Relaxed crystal structures

AlSb2Te2Cl4 (P-1), relaxed in r2SCAN+rVV10:
{"group": "P-1", "cell": {"a": 9.459, "b": 13.469, "c": 17.917, "alpha": 75.03, "beta": 87.85, "gamma": 88.63}, "sites": [["Al", "2i", 0.004, 0.2519, 0.1865], ["Al", "2i", 0.0167, 0.7532, 0.1423], ["Al", "2i", 0.4684, 0.4801, 0.6697], ["Al", "2i", 0.4812, 0.001, 0.6619], ["Sb", "2i", 0.0431, 0.2166, 0.6222], ["Sb", "2i", 0.1222, 0.7338, 0.5833], ["Sb", "2i", 0.1893, 0.9541, 0.5347], ["Sb", "2i", 0.1982, 0.489, 0.4687], ["Sb", "2i", 0.2927, 0.2328, 0.002], ["Sb", "2i", 0.3109, 0.7602, 0.9467], ["Sb", "2i", 0.3312, 0.0099, 0.0646], ["Sb", "2i", 0.4232, 0.4847, 0.1078], ["Te", "2i", 0.0529, 0.4635, 0.615], ["Te", "2i", 0.0606, 0.9939, 0.388], ["Te", "2i", 0.1587, 0.249, 0.4699], ["Te", "2i", 0.2279, 0.7207, 0.4351], ["Te", "2i", 0.3035, 0.5143, 0.9605], ["Te", "2i", 0.3726, 0.9886, 0.9112], ["Te", "2i", 0.4304, 0.2487, 0.1375], ["Te", "2i", 0.4515, 0.7285, 0.0881], ["Cl", "2i", 0.0359, 0.3664, 0.0798], ["Cl", "2i", 0.0392, 0.8699, 0.0341], ["Cl", "2i", 0.0557, 0.1044, 0.1671], ["Cl", "2i", 0.0802, 0.6087, 0.1223], ["Cl", "2i", 0.1351, 0.2886, 0.2704], ["Cl", "2i", 0.1499, 0.7925, 0.2244], ["Cl", "2i", 0.1993, 0.2461, 0.8179], ["Cl", "2i", 0.2139, 0.7484, 0.7753], ["Cl", "2i", 0.2698, 0.0202, 0.7064], ["Cl", "2i", 0.3156, 0.5403, 0.294], ["Cl", "2i", 0.3366, 0.5025, 0.7636], ["Cl", "2i", 0.3713, 0.9636, 0.2614], ["Cl", "2i", 0.4057, 0.35, 0.6312], ["Cl", "2i", 0.4604, 0.6156, 0.5749], ["Cl", "2i", 0.4946, 0.8925, 0.4499], ["Cl", "2i", 0.5112, 0.8479, 0.6507]]}

Al2Te5 (C2/m), relaxed in r2SCAN+rVV10:
{"group": "C2/m", "cell": {"a": 16.027, "b": 4.168, "c": 9.945, "beta": 136.78}, "sites": [["Te", "2a", 0, 0, 0], ["Al", "4i", 0.6274, 0, 0.8521], ["Te", "4i", 0.4116, 0, 0.699], ["Te", "4i", 0.818, 0, 0.2431]]}

Al2Te5 (I4/m), relaxed in r2SCAN+rVV10:
{"group": "I4/m", "cell": {"a": 8.052, "c": 6.874}, "sites": [["Al", "4d", 0, 0.5, 0.25], ["Te", "2a", 0, 0, 0], ["Te", "8h", 0.3299, 0.1827, 0]]}

Te3Cl2 (P21/c), relaxed in r2SCAN+rVV10:
{"group": "P2_1/c", "cell": {"a": 7.915, "b": 6.897, "c": 12.831, "beta": 110.8}, "sites": [["Te", "4e", 0.3408, 0.5968, 0.3181], ["Te", "4e", 1.082, 0.4411, 0.4127], ["Te", "4e", 0.7755, 0.4833, 0.2373], ["Cl", "4e", 0.1802, 0.4648, 0.1306], ["Cl", "4e", 0.4675, 0.7515, 0.5157]]}

Al2Te3 (Cc), relaxed in r2SCAN+rVV10:
{"group": "Cc", "cell": {"a": 7.264, "b": 12.728, "c": 7.24, "beta": 108.61}, "sites": [["Al", "4a", 0.03, 0.4145, 0.0026], ["Al", "4a", 0, 0.7512, 0], ["Te", "4a", 0.3645, 0.0783, 0.117], ["Te", "4a", 0.3994, 0.4175, 0.1413], ["Te", "4a", 0.3883, 0.7406, 0.1124]]}

Al2Te3 (Cc), relaxed in r2SCAN+rVV10:
{"group": "Cc", "cell": {"a": 12.691, "b": 7.286, "c": 8.002, "beta": 120.54}, "sites": [["Al", "4a", 0.3333, 0.0661, 0], ["Al", "4a", 0.6726, 0.0951, 0.0083], ["Te", "4a", 0.1237, 0.0839, 0.3632], ["Te", "4a", 0.4706, 0.1037, 0.3856], ["Te", "4a", 0.8097, 0.081, 0.3935]]}
